Relaxed structures from a DFT study of an adlayer of CH3C on Ir(111)

They can include metastable forms and reference structures, such as a clean host or a free molecule. Learned potentials proposed many of the starting structures, and made any amorphous part.

A slab (C16H24Ir96), relaxed in rev-vdW-DF2 with the first 64 atoms held:
136
Lattice="10.9144 0 0 -5.4572 9.4522 0 0 0 27.5" pbc="T T F"
Ir 1.364 0.788 6
Ir 4.093 0.788 6
Ir 6.822 0.788 6
Ir 9.55 0.788 6
Ir 0 3.151 6
Ir 2.729 3.151 6
Ir 5.457 3.151 6
Ir 8.186 3.151 6
Ir -1.364 5.514 6
Ir 1.364 5.514 6
Ir 4.093 5.514 6
Ir 6.822 5.514 6
Ir -2.729 7.877 6
Ir 0 7.877 6
Ir 2.729 7.877 6
Ir 5.457 7.877 6
Ir 0 0 8.228
Ir 2.729 0 8.228
Ir 5.457 0 8.228
Ir 8.186 0 8.228
Ir -1.364 2.363 8.228
Ir 1.364 2.363 8.228
Ir 4.093 2.363 8.228
Ir 6.822 2.363 8.228
Ir -2.729 4.726 8.228
Ir 0 4.726 8.228
Ir 2.729 4.726 8.228
Ir 5.457 4.726 8.228
Ir -4.093 7.089 8.228
Ir -1.364 7.089 8.228
Ir 1.364 7.089 8.228
Ir 4.093 7.089 8.228
Ir 0 1.575 10.456
Ir 2.729 1.575 10.456
Ir 5.457 1.575 10.456
Ir 8.186 1.575 10.456
Ir -1.364 3.938 10.456
Ir 1.364 3.938 10.456
Ir 4.093 3.938 10.456
Ir 6.822 3.938 10.456
Ir -2.729 6.301 10.456
Ir 0 6.301 10.456
Ir 2.729 6.301 10.456
Ir 5.457 6.301 10.456
Ir -4.093 8.665 10.456
Ir -1.364 8.665 10.456
Ir 1.364 8.665 10.456
Ir 4.093 8.665 10.456
Ir 1.364 0.788 12.684
Ir 4.093 0.788 12.684
Ir 6.822 0.788 12.684
Ir 9.55 0.788 12.684
Ir 0 3.151 12.684
Ir 2.729 3.151 12.684
Ir 5.457 3.151 12.684
Ir 8.186 3.151 12.684
Ir -1.364 5.514 12.684
Ir 1.364 5.514 12.684
Ir 4.093 5.514 12.684
Ir 6.822 5.514 12.684
Ir -2.729 7.877 12.684
Ir 0 7.877 12.684
Ir 2.729 7.877 12.684
Ir 5.457 7.877 12.684
Ir 2.727 0.001 14.921
Ir 5.459 0.001 14.905
Ir 1.366 2.364 14.905
Ir 4.102 2.358 14.867
Ir 6.821 2.361 14.905
Ir 9.548 2.364 14.921
Ir -2.727 4.727 14.905
Ir 0.009 4.721 14.867
Ir 2.728 4.724 14.905
Ir 5.455 4.727 14.921
Ir -4.083 7.084 14.867
Ir -1.365 7.087 14.905
Ir 1.363 7.09 14.921
Ir 4.095 7.09 14.905
Ir 2.738 9.447 14.867
Ir 5.457 9.45 14.905
Ir 5.406 1.605 17.122
Ir 1.313 3.968 17.122
Ir -2.78 6.331 17.122
Ir 4.042 8.694 17.122
Ir 0.076 1.532 17.151
Ir 6.897 3.895 17.151
Ir 2.804 6.258 17.151
Ir -1.288 8.621 17.151
Ir 2.726 1.569 17.254
Ir 8.19 1.581 17.254
Ir -1.367 3.932 17.255
Ir 4.097 3.944 17.255
Ir 0.005 6.307 17.254
Ir 5.455 6.295 17.254
Ir -4.088 8.67 17.255
Ir 1.362 8.658 17.255
C 1.343 0.8 18.542
C 4.146 2.332 18.508
C 8.164 3.163 18.542
C 0.054 4.695 18.507
C 4.071 5.526 18.542
C -4.04 7.058 18.507
C -0.022 7.889 18.542
C 2.782 9.421 18.507
C 1.27 0.843 20.027
C 4.239 2.277 19.991
C 8.091 3.205 20.027
C 0.147 4.642 19.991
C 3.998 5.569 20.027
C -3.946 7.004 19.991
C -0.095 7.931 20.027
C 2.876 9.368 19.991
H 9.248 0.419 20.34
H 4.264 1.233 20.339
H 5.155 2.78 20.341
H 0.172 3.597 20.34
H 1.063 5.144 20.34
H 6.993 5.959 20.339
H -3.031 7.506 20.34
H 2.901 8.324 20.34
H 0.36 0.338 20.387
H 1.25 1.884 20.386
H 7.181 2.699 20.387
H 8.071 4.245 20.387
H 3.088 5.064 20.388
H 3.979 6.61 20.386
H -1.005 7.426 20.387
H -0.115 8.972 20.387
H 2.138 0.344 20.487
H 7.472 0.411 20.467
H 8.958 2.705 20.487
H 3.378 2.773 20.468
H -0.714 5.138 20.467
H 4.866 5.069 20.487
H 0.773 7.431 20.487
H 6.107 7.499 20.468

A slab (C16H24Ir96), relaxed in rev-vdW-DF2 with the first 64 atoms held:
136
Lattice="10.9144 0 0 -5.4572 9.4522 0 0 0 27.5" pbc="T T F"
Ir 1.364 0.788 6
Ir 4.093 0.788 6
Ir 6.822 0.788 6
Ir 9.55 0.788 6
Ir 0 3.151 6
Ir 2.729 3.151 6
Ir 5.457 3.151 6
Ir 8.186 3.151 6
Ir -1.364 5.514 6
Ir 1.364 5.514 6
Ir 4.093 5.514 6
Ir 6.822 5.514 6
Ir -2.729 7.877 6
Ir 0 7.877 6
Ir 2.729 7.877 6
Ir 5.457 7.877 6
Ir 0 0 8.228
Ir 2.729 0 8.228
Ir 5.457 0 8.228
Ir 8.186 0 8.228
Ir -1.364 2.363 8.228
Ir 1.364 2.363 8.228
Ir 4.093 2.363 8.228
Ir 6.822 2.363 8.228
Ir -2.729 4.726 8.228
Ir 0 4.726 8.228
Ir 2.729 4.726 8.228
Ir 5.457 4.726 8.228
Ir -4.093 7.089 8.228
Ir -1.364 7.089 8.228
Ir 1.364 7.089 8.228
Ir 4.093 7.089 8.228
Ir 0 1.575 10.456
Ir 2.729 1.575 10.456
Ir 5.457 1.575 10.456
Ir 8.186 1.575 10.456
Ir -1.364 3.938 10.456
Ir 1.364 3.938 10.456
Ir 4.093 3.938 10.456
Ir 6.822 3.938 10.456
Ir -2.729 6.301 10.456
Ir 0 6.301 10.456
Ir 2.729 6.301 10.456
Ir 5.457 6.301 10.456
Ir -4.093 8.665 10.456
Ir -1.364 8.665 10.456
Ir 1.364 8.665 10.456
Ir 4.093 8.665 10.456
Ir 1.364 0.788 12.684
Ir 4.093 0.788 12.684
Ir 6.822 0.788 12.684
Ir 9.55 0.788 12.684
Ir 0 3.151 12.684
Ir 2.729 3.151 12.684
Ir 5.457 3.151 12.684
Ir 8.186 3.151 12.684
Ir -1.364 5.514 12.684
Ir 1.364 5.514 12.684
Ir 4.093 5.514 12.684
Ir 6.822 5.514 12.684
Ir -2.729 7.877 12.684
Ir 0 7.877 12.684
Ir 2.729 7.877 12.684
Ir 5.457 7.877 12.684
Ir 5.465 0.001 14.867
Ir -1.359 2.359 14.901
Ir 1.371 2.362 14.902
Ir 4.092 2.36 14.9
Ir 6.831 2.363 14.918
Ir -2.726 4.724 14.917
Ir 0.004 4.734 14.865
Ir 2.743 4.726 14.928
Ir 5.46 4.729 14.885
Ir -1.368 7.083 14.912
Ir 1.362 7.095 14.869
Ir 4.093 7.083 14.875
Ir 6.806 7.077 14.935
Ir -5.455 9.448 14.87
Ir -2.727 9.443 14.908
Ir 2.741 9.442 14.91
Ir 0.022 1.515 17.116
Ir 5.47 1.508 17.149
Ir 2.742 1.639 17.136
Ir 8.211 1.61 17.147
Ir 0.05 6.237 17.118
Ir 2.717 6.359 17.098
Ir 1.371 8.645 17.119
Ir -2.723 6.365 17.156
Ir 4.101 8.673 17.249
Ir -1.341 3.93 17.252
Ir 1.404 3.922 17.268
Ir 4.134 3.875 17.284
Ir 6.875 3.917 17.254
Ir 5.439 6.239 17.316
Ir -1.351 8.643 17.261
Ir -4.042 8.662 17.269
C 0.039 0.085 18.502
C 8.252 3.066 18.537
C 0.034 4.788 18.51
C 3.948 7.069 18.494
C 0.093 9.446 18.467
C 2.749 3.076 18.553
C 5.52 4.634 18.574
C -2.694 7.824 18.553
C 0.241 9.436 19.95
C 0.014 0.201 19.986
C 2.756 2.949 20.034
C 8.343 2.948 20.017
C 0.049 4.943 19.99
C 3.614 7.063 19.953
C -2.688 7.749 20.038
C 5.601 4.554 20.056
H 6.646 0.468 20.239
H 3.083 6.135 20.22
H 2.936 7.904 20.169
H 9.928 0.502 20.335
H 0.743 0.954 20.323
H 9.297 2.473 20.291
H -0.878 5.427 20.336
H 0.9 5.572 20.301
H 0.259 8.401 20.332
H 4.868 0.519 20.442
H 7.526 2.332 20.425
H 1.849 2.435 20.387
H 3.63 2.369 20.37
H 5.727 3.507 20.372
H 6.465 5.131 20.426
H -3.556 7.174 20.402
H -1.774 7.252 20.399
H 2.787 3.933 20.529
H 8.306 3.933 20.509
H 0.132 3.97 20.502
H 4.702 4.94 20.548
H 5.731 8.706 20.477
H -2.726 8.755 20.489
H 4.496 7.151 20.605

A slab (C16H24Ir96), relaxed in rev-vdW-DF2 with the first 64 atoms held:
136
Lattice="10.9144 0 0 -5.4572 9.4522 0 0 0 27.5" pbc="T T F"
Ir 1.364 0.788 6
Ir 4.093 0.788 6
Ir 6.822 0.788 6
Ir 9.55 0.788 6
Ir 0 3.151 6
Ir 2.729 3.151 6
Ir 5.457 3.151 6
Ir 8.186 3.151 6
Ir -1.364 5.514 6
Ir 1.364 5.514 6
Ir 4.093 5.514 6
Ir 6.822 5.514 6
Ir -2.729 7.877 6
Ir 0 7.877 6
Ir 2.729 7.877 6
Ir 5.457 7.877 6
Ir 0 0 8.228
Ir 2.729 0 8.228
Ir 5.457 0 8.228
Ir 8.186 0 8.228
Ir -1.364 2.363 8.228
Ir 1.364 2.363 8.228
Ir 4.093 2.363 8.228
Ir 6.822 2.363 8.228
Ir -2.729 4.726 8.228
Ir 0 4.726 8.228
Ir 2.729 4.726 8.228
Ir 5.457 4.726 8.228
Ir -4.093 7.089 8.228
Ir -1.364 7.089 8.228
Ir 1.364 7.089 8.228
Ir 4.093 7.089 8.228
Ir 0 1.575 10.456
Ir 2.729 1.575 10.456
Ir 5.457 1.575 10.456
Ir 8.186 1.575 10.456
Ir -1.364 3.938 10.456
Ir 1.364 3.938 10.456
Ir 4.093 3.938 10.456
Ir 6.822 3.938 10.456
Ir -2.729 6.301 10.456
Ir 0 6.301 10.456
Ir 2.729 6.301 10.456
Ir 5.457 6.301 10.456
Ir -4.093 8.665 10.456
Ir -1.364 8.665 10.456
Ir 1.364 8.665 10.456
Ir 4.093 8.665 10.456
Ir 1.364 0.788 12.684
Ir 4.093 0.788 12.684
Ir 6.822 0.788 12.684
Ir 9.55 0.788 12.684
Ir 0 3.151 12.684
Ir 2.729 3.151 12.684
Ir 5.457 3.151 12.684
Ir 8.186 3.151 12.684
Ir -1.364 5.514 12.684
Ir 1.364 5.514 12.684
Ir 4.093 5.514 12.684
Ir 6.822 5.514 12.684
Ir -2.729 7.877 12.684
Ir 0 7.877 12.684
Ir 2.729 7.877 12.684
Ir 5.457 7.877 12.684
Ir -0.002 0.004 14.896
Ir 2.736 0.005 14.931
Ir -1.366 2.365 14.922
Ir 1.367 2.366 14.902
Ir 4.109 2.351 14.868
Ir 6.818 2.355 14.913
Ir -2.718 4.714 14.881
Ir 0.011 4.724 14.871
Ir 2.726 4.722 14.907
Ir 5.449 4.726 14.896
Ir -4.077 7.093 14.865
Ir -1.358 7.084 14.917
Ir 1.359 7.101 14.916
Ir 4.09 7.089 14.896
Ir 0.002 9.45 14.919
Ir 2.738 9.447 14.873
Ir 0.076 1.524 17.121
Ir 5.396 1.598 17.127
Ir 1.315 3.961 17.12
Ir 6.9 3.952 17.146
Ir -2.817 6.334 17.108
Ir 5.45 6.275 17.143
Ir 4.08 8.675 17.135
Ir 8.19 1.6 17.231
Ir 2.795 6.26 17.165
Ir 1.364 8.675 17.237
Ir 2.725 1.607 17.272
Ir -1.363 3.947 17.256
Ir 4.108 3.95 17.266
Ir 0.046 6.303 17.27
Ir -4.081 8.666 17.29
Ir -1.34 8.597 17.389
C 1.317 0.851 18.541
C 4.157 2.349 18.523
C 8.153 3.184 18.529
C 0.063 4.689 18.513
C 4.136 5.572 18.51
C 2.808 9.451 18.483
C -2.802 7.712 18.552
C 0.119 7.842 18.6
C 8.431 0.013 19.963
C 1.217 0.884 20.025
C 4.246 2.302 20.008
C 8.033 3.265 20.01
C 0.186 4.614 19.994
C 4.215 5.685 19.994
C -2.965 7.396 20.005
C 0.24 7.857 20.082
H 9.324 0.6 20.227
H -4.032 7.229 20.221
H 0.176 3.566 20.328
H 7.91 4.313 20.328
H 1.13 5.073 20.328
H -2.43 6.465 20.255
H 4.269 6.744 20.292
H 0.44 0.189 20.381
H 4.316 1.257 20.356
H 0.963 1.897 20.371
H 7.155 2.7 20.358
H 5.139 2.841 20.359
H 5.118 5.181 20.376
H 1.207 7.43 20.39
H 3.103 8.447 20.363
H 7.566 0.471 20.468
H 2.166 0.606 20.503
H 3.363 2.766 20.478
H 8.92 2.851 20.516
H -0.646 5.129 20.502
H 3.336 5.231 20.483
H 0.186 8.89 20.462
H -0.55 7.277 20.57
H -2.594 8.19 20.67

A slab (C16H24Ir96), relaxed in rev-vdW-DF2 with the first 64 atoms held:
136
Lattice="10.9144 0 0 -5.4572 9.4522 0 0 0 27.5" pbc="T T F"
Ir 1.364 0.788 6
Ir 4.093 0.788 6
Ir 6.822 0.788 6
Ir 9.55 0.788 6
Ir 0 3.151 6
Ir 2.729 3.151 6
Ir 5.457 3.151 6
Ir 8.186 3.151 6
Ir -1.364 5.514 6
Ir 1.364 5.514 6
Ir 4.093 5.514 6
Ir 6.822 5.514 6
Ir -2.729 7.877 6
Ir 0 7.877 6
Ir 2.729 7.877 6
Ir 5.457 7.877 6
Ir 0 0 8.228
Ir 2.729 0 8.228
Ir 5.457 0 8.228
Ir 8.186 0 8.228
Ir -1.364 2.363 8.228
Ir 1.364 2.363 8.228
Ir 4.093 2.363 8.228
Ir 6.822 2.363 8.228
Ir -2.729 4.726 8.228
Ir 0 4.726 8.228
Ir 2.729 4.726 8.228
Ir 5.457 4.726 8.228
Ir -4.093 7.089 8.228
Ir -1.364 7.089 8.228
Ir 1.364 7.089 8.228
Ir 4.093 7.089 8.228
Ir 0 1.575 10.456
Ir 2.729 1.575 10.456
Ir 5.457 1.575 10.456
Ir 8.186 1.575 10.456
Ir -1.364 3.938 10.456
Ir 1.364 3.938 10.456
Ir 4.093 3.938 10.456
Ir 6.822 3.938 10.456
Ir -2.729 6.301 10.456
Ir 0 6.301 10.456
Ir 2.729 6.301 10.456
Ir 5.457 6.301 10.456
Ir -4.093 8.665 10.456
Ir -1.364 8.665 10.456
Ir 1.364 8.665 10.456
Ir 4.093 8.665 10.456
Ir 1.364 0.788 12.684
Ir 4.093 0.788 12.684
Ir 6.822 0.788 12.684
Ir 9.55 0.788 12.684
Ir 0 3.151 12.684
Ir 2.729 3.151 12.684
Ir 5.457 3.151 12.684
Ir 8.186 3.151 12.684
Ir -1.364 5.514 12.684
Ir 1.364 5.514 12.684
Ir 4.093 5.514 12.684
Ir 6.822 5.514 12.684
Ir -2.729 7.877 12.684
Ir 0 7.877 12.684
Ir 2.729 7.877 12.684
Ir 5.457 7.877 12.684
Ir 5.468 0.005 14.865
Ir 8.185 0.004 14.92
Ir -1.354 2.365 14.918
Ir 1.376 2.374 14.874
Ir 4.099 2.358 14.908
Ir 6.828 2.368 14.93
Ir 0 4.734 14.87
Ir 2.741 4.722 14.929
Ir 5.458 4.731 14.889
Ir 8.185 4.715 14.912
Ir -1.366 7.08 14.912
Ir 1.366 7.092 14.866
Ir 4.089 7.079 14.872
Ir 6.805 7.071 14.931
Ir -2.723 9.442 14.881
Ir 5.452 9.447 14.874
Ir 0.041 1.478 17.13
Ir 5.478 1.514 17.148
Ir 2.691 1.614 17.133
Ir 0.061 6.25 17.113
Ir 2.722 6.368 17.098
Ir 1.333 8.64 17.124
Ir 6.857 3.909 17.24
Ir -2.721 6.357 17.164
Ir -4.01 8.675 17.151
Ir 4.102 8.678 17.212
Ir 1.386 3.918 17.264
Ir 4.104 3.873 17.259
Ir -1.352 3.972 17.269
Ir 5.44 6.271 17.304
Ir -1.356 8.65 17.271
Ir 8.255 1.591 17.375
C 5.532 0.003 18.478
C 9.737 0.751 18.541
C 2.724 3.054 18.539
C 5.475 4.644 18.546
C 0.045 4.813 18.513
C 3.961 7.107 18.486
C -2.76 7.863 18.515
C 8.222 3.229 18.596
C 3.638 7.138 19.945
C 5.667 0.005 19.962
C 10.064 0.708 19.998
C 2.683 2.841 20.012
C 5.451 4.565 20.031
C 0.093 5.033 19.985
C -2.893 7.863 19.999
C 8.25 3.316 20.08
H 2.911 7.943 20.129
H 0.966 5.656 20.241
H 5.34 9.359 20.175
H 6.591 0.53 20.258
H -0.381 1.648 20.326
H 1.812 2.22 20.278
H -0.813 5.56 20.327
H 3.161 6.199 20.264
H -3.818 7.342 20.298
H 4.811 0.51 20.442
H 3.591 2.316 20.352
H 5.638 3.532 20.359
H 8.073 4.351 20.407
H 4.476 4.858 20.431
H 0.258 8.424 20.351
H -2.937 8.896 20.388
H 7.488 2.667 20.541
H -1.69 3.016 20.476
H 0.172 4.088 20.548
H 6.211 5.221 20.486
H -2.039 7.355 20.48
H 9.179 0.524 20.631
H 2.609 3.79 20.57
H 4.524 7.31 20.579

A slab (C20H30Ir96), relaxed in rev-vdW-DF2 with the first 64 atoms held:
146
Lattice="10.9144 0 0 -5.4572 9.4522 0 0 0 27.5" pbc="T T F"
Ir 1.364 0.788 6
Ir 4.093 0.788 6
Ir 6.822 0.788 6
Ir 9.55 0.788 6
Ir 0 3.151 6
Ir 2.729 3.151 6
Ir 5.457 3.151 6
Ir 8.186 3.151 6
Ir -1.364 5.514 6
Ir 1.364 5.514 6
Ir 4.093 5.514 6
Ir 6.822 5.514 6
Ir -2.729 7.877 6
Ir 0 7.877 6
Ir 2.729 7.877 6
Ir 5.457 7.877 6
Ir 0 0 8.228
Ir 2.729 0 8.228
Ir 5.457 0 8.228
Ir 8.186 0 8.228
Ir -1.364 2.363 8.228
Ir 1.364 2.363 8.228
Ir 4.093 2.363 8.228
Ir 6.822 2.363 8.228
Ir -2.729 4.726 8.228
Ir 0 4.726 8.228
Ir 2.729 4.726 8.228
Ir 5.457 4.726 8.228
Ir -4.093 7.089 8.228
Ir -1.364 7.089 8.228
Ir 1.364 7.089 8.228
Ir 4.093 7.089 8.228
Ir 0 1.575 10.456
Ir 2.729 1.575 10.456
Ir 5.457 1.575 10.456
Ir 8.186 1.575 10.456
Ir -1.364 3.938 10.456
Ir 1.364 3.938 10.456
Ir 4.093 3.938 10.456
Ir 6.822 3.938 10.456
Ir -2.729 6.301 10.456
Ir 0 6.301 10.456
Ir 2.729 6.301 10.456
Ir 5.457 6.301 10.456
Ir -4.093 8.665 10.456
Ir -1.364 8.665 10.456
Ir 1.364 8.665 10.456
Ir 4.093 8.665 10.456
Ir 1.364 0.788 12.684
Ir 4.093 0.788 12.684
Ir 6.822 0.788 12.684
Ir 9.55 0.788 12.684
Ir 0 3.151 12.684
Ir 2.729 3.151 12.684
Ir 5.457 3.151 12.684
Ir 8.186 3.151 12.684
Ir -1.364 5.514 12.684
Ir 1.364 5.514 12.684
Ir 4.093 5.514 12.684
Ir 6.822 5.514 12.684
Ir -2.729 7.877 12.684
Ir 0 7.877 12.684
Ir 2.729 7.877 12.684
Ir 5.457 7.877 12.684
Ir 8.184 0.006 14.884
Ir 9.539 2.349 14.934
Ir 1.362 2.353 14.912
Ir 4.094 2.359 14.907
Ir 6.817 2.366 14.856
Ir -2.729 4.727 14.893
Ir 0.008 4.724 14.916
Ir 2.726 4.728 14.906
Ir 5.458 4.725 14.902
Ir -4.098 7.1 14.865
Ir -1.358 7.079 14.884
Ir 1.374 7.087 14.867
Ir 4.096 7.113 14.939
Ir -2.738 9.437 14.909
Ir 0.021 9.441 14.911
Ir 5.455 9.45 14.878
Ir 6.828 3.895 17.073
Ir -1.352 8.711 17.085
Ir 0.014 1.587 17.226
Ir 8.145 1.605 17.242
Ir -2.694 6.273 17.163
Ir 0.005 6.302 17.208
Ir 2.746 6.28 17.229
Ir 5.466 6.264 17.197
Ir -4.078 8.639 17.217
Ir 1.39 8.612 17.241
Ir 2.817 1.544 17.311
Ir 5.469 1.564 17.29
Ir 1.399 3.843 17.335
Ir -1.316 3.957 17.278
Ir 4.077 3.978 17.303
Ir 4.101 8.725 17.257
C 0.064 0.028 18.514
C 8.162 0.04 18.526
C 4.188 0.61 18.546
C 6.781 2.525 18.509
C -1.369 5.588 18.532
C 1.356 7.015 18.519
C 6.865 7.01 18.474
C -0.028 3.088 18.58
C 2.796 3.093 18.607
C 4.134 5.592 18.555
C 0.102 0.045 19.999
C 8.069 0.159 20.014
C 4.245 0.271 19.997
C 6.732 2.865 19.961
C -1.399 5.708 20.01
C 4.142 5.709 20.033
C 1.356 6.894 19.997
C 6.905 6.887 19.951
C 2.891 2.977 20.093
C -0.07 3.067 20.065
H 6.02 3.692 20.096
H -0.499 8.897 20.129
H 7.107 5.847 20.227
H 7.02 0.113 20.335
H 7.717 3.216 20.313
H 1.306 5.83 20.268
H -1.593 6.748 20.296
H 4.194 6.771 20.314
H 1.132 0.179 20.366
H 10.396 0.838 20.408
H 8.481 1.117 20.355
H 2.484 2.018 20.438
H -1.101 2.928 20.429
H 3.94 3.03 20.413
H 5.966 7.145 20.425
H -3.242 7.533 20.397
H 5.165 8.574 20.43
H -2.193 9.373 20.357
H 0.553 2.276 20.478
H 0.315 3.993 20.497
H -2.165 5.066 20.464
H 4.999 5.195 20.491
H 3.237 5.312 20.49
H -0.455 5.443 20.472
H 2.264 7.289 20.45
H 0.503 7.406 20.463
H 3.158 8.823 20.543
H 4.569 1.098 20.644
H 6.413 2.039 20.613
H 2.341 3.765 20.62

A slab (C20H30Ir96), relaxed in rev-vdW-DF2 with the first 64 atoms held:
146
Lattice="10.9144 0 0 -5.4572 9.4522 0 0 0 27.5" pbc="T T F"
Ir 1.364 0.788 6
Ir 4.093 0.788 6
Ir 6.822 0.788 6
Ir 9.55 0.788 6
Ir 0 3.151 6
Ir 2.729 3.151 6
Ir 5.457 3.151 6
Ir 8.186 3.151 6
Ir -1.364 5.514 6
Ir 1.364 5.514 6
Ir 4.093 5.514 6
Ir 6.822 5.514 6
Ir -2.729 7.877 6
Ir 0 7.877 6
Ir 2.729 7.877 6
Ir 5.457 7.877 6
Ir 0 0 8.228
Ir 2.729 0 8.228
Ir 5.457 0 8.228
Ir 8.186 0 8.228
Ir -1.364 2.363 8.228
Ir 1.364 2.363 8.228
Ir 4.093 2.363 8.228
Ir 6.822 2.363 8.228
Ir -2.729 4.726 8.228
Ir 0 4.726 8.228
Ir 2.729 4.726 8.228
Ir 5.457 4.726 8.228
Ir -4.093 7.089 8.228
Ir -1.364 7.089 8.228
Ir 1.364 7.089 8.228
Ir 4.093 7.089 8.228
Ir 0 1.575 10.456
Ir 2.729 1.575 10.456
Ir 5.457 1.575 10.456
Ir 8.186 1.575 10.456
Ir -1.364 3.938 10.456
Ir 1.364 3.938 10.456
Ir 4.093 3.938 10.456
Ir 6.822 3.938 10.456
Ir -2.729 6.301 10.456
Ir 0 6.301 10.456
Ir 2.729 6.301 10.456
Ir 5.457 6.301 10.456
Ir -4.093 8.665 10.456
Ir -1.364 8.665 10.456
Ir 1.364 8.665 10.456
Ir 4.093 8.665 10.456
Ir 1.364 0.788 12.684
Ir 4.093 0.788 12.684
Ir 6.822 0.788 12.684
Ir 9.55 0.788 12.684
Ir 0 3.151 12.684
Ir 2.729 3.151 12.684
Ir 5.457 3.151 12.684
Ir 8.186 3.151 12.684
Ir -1.364 5.514 12.684
Ir 1.364 5.514 12.684
Ir 4.093 5.514 12.684
Ir 6.822 5.514 12.684
Ir -2.729 7.877 12.684
Ir 0 7.877 12.684
Ir 2.729 7.877 12.684
Ir 5.457 7.877 12.684
Ir 8.185 0 14.916
Ir -1.365 2.364 14.916
Ir 1.373 2.363 14.922
Ir 4.099 2.365 14.893
Ir 6.83 2.358 14.914
Ir -2.727 4.732 14.873
Ir 0 4.728 14.906
Ir 2.727 4.727 14.856
Ir 5.458 4.72 14.893
Ir -4.076 7.082 14.904
Ir -1.356 7.085 14.879
Ir 1.362 7.088 14.906
Ir 4.097 7.081 14.922
Ir -5.453 9.45 14.93
Ir -2.714 9.441 14.904
Ir -0.004 9.447 14.873
Ir 2.704 1.521 17.109
Ir -0.033 6.321 17.131
Ir 5.492 6.35 17.11
Ir 8.262 1.531 17.151
Ir 5.467 1.607 17.184
Ir -1.355 3.925 17.23
Ir 4.105 3.932 17.192
Ir 6.799 3.914 17.184
Ir 1.374 3.967 17.216
Ir -2.733 6.272 17.23
Ir 2.709 6.278 17.216
Ir -1.341 8.683 17.23
Ir 1.38 8.664 17.23
Ir -4.101 8.669 17.297
Ir 0.033 1.608 17.46
Ir 4.08 8.619 17.459
C 5.501 0.078 18.498
C 5.442 3.16 18.52
C 8.14 4.649 18.498
C 2.76 4.708 18.507
C -1.347 7.079 18.482
C 1.589 0.784 18.579
C 9.429 0.857 18.633
C 0.027 3.356 18.585
C 2.564 7.75 18.585
C 5.571 7.685 18.58
C 5.58 0.229 19.974
C 1.882 0.779 20.041
C 5.387 3.192 20.002
C 8.05 4.506 19.973
C 2.808 4.678 19.988
C -1.445 7.136 19.977
C 5.721 7.433 20.041
C 9.309 0.926 20.123
C 0.037 3.587 20.051
C 2.367 7.624 20.05
H 6.444 0.859 20.219
H 7.937 3.443 20.219
H 0.118 4.669 20.233
H 1.472 7.012 20.23
H 2.38 1.712 20.347
H 5.152 6.542 20.349
H -2.366 6.671 20.326
H -4.137 7.244 20.272
H -1.492 8.167 20.326
H -2.892 9.403 20.272
H 4.68 0.717 20.373
H 8.395 1.454 20.439
H 4.485 2.69 20.37
H 2.826 3.647 20.359
H 5.372 4.226 20.369
H 7.178 5.042 20.373
H 1.949 5.174 20.446
H 3.711 5.178 20.36
H 6.244 2.698 20.47
H -0.878 3.252 20.538
H -1.982 4.862 20.503
H -0.603 6.645 20.493
H 2.199 8.584 20.538
H 0.257 8.74 20.504
H -0.756 1.441 20.577
H 0.88 3.096 20.551
H 3.214 7.141 20.551
H 3.828 9.385 20.577
H 0.99 0.649 20.671
H 5.398 8.276 20.67
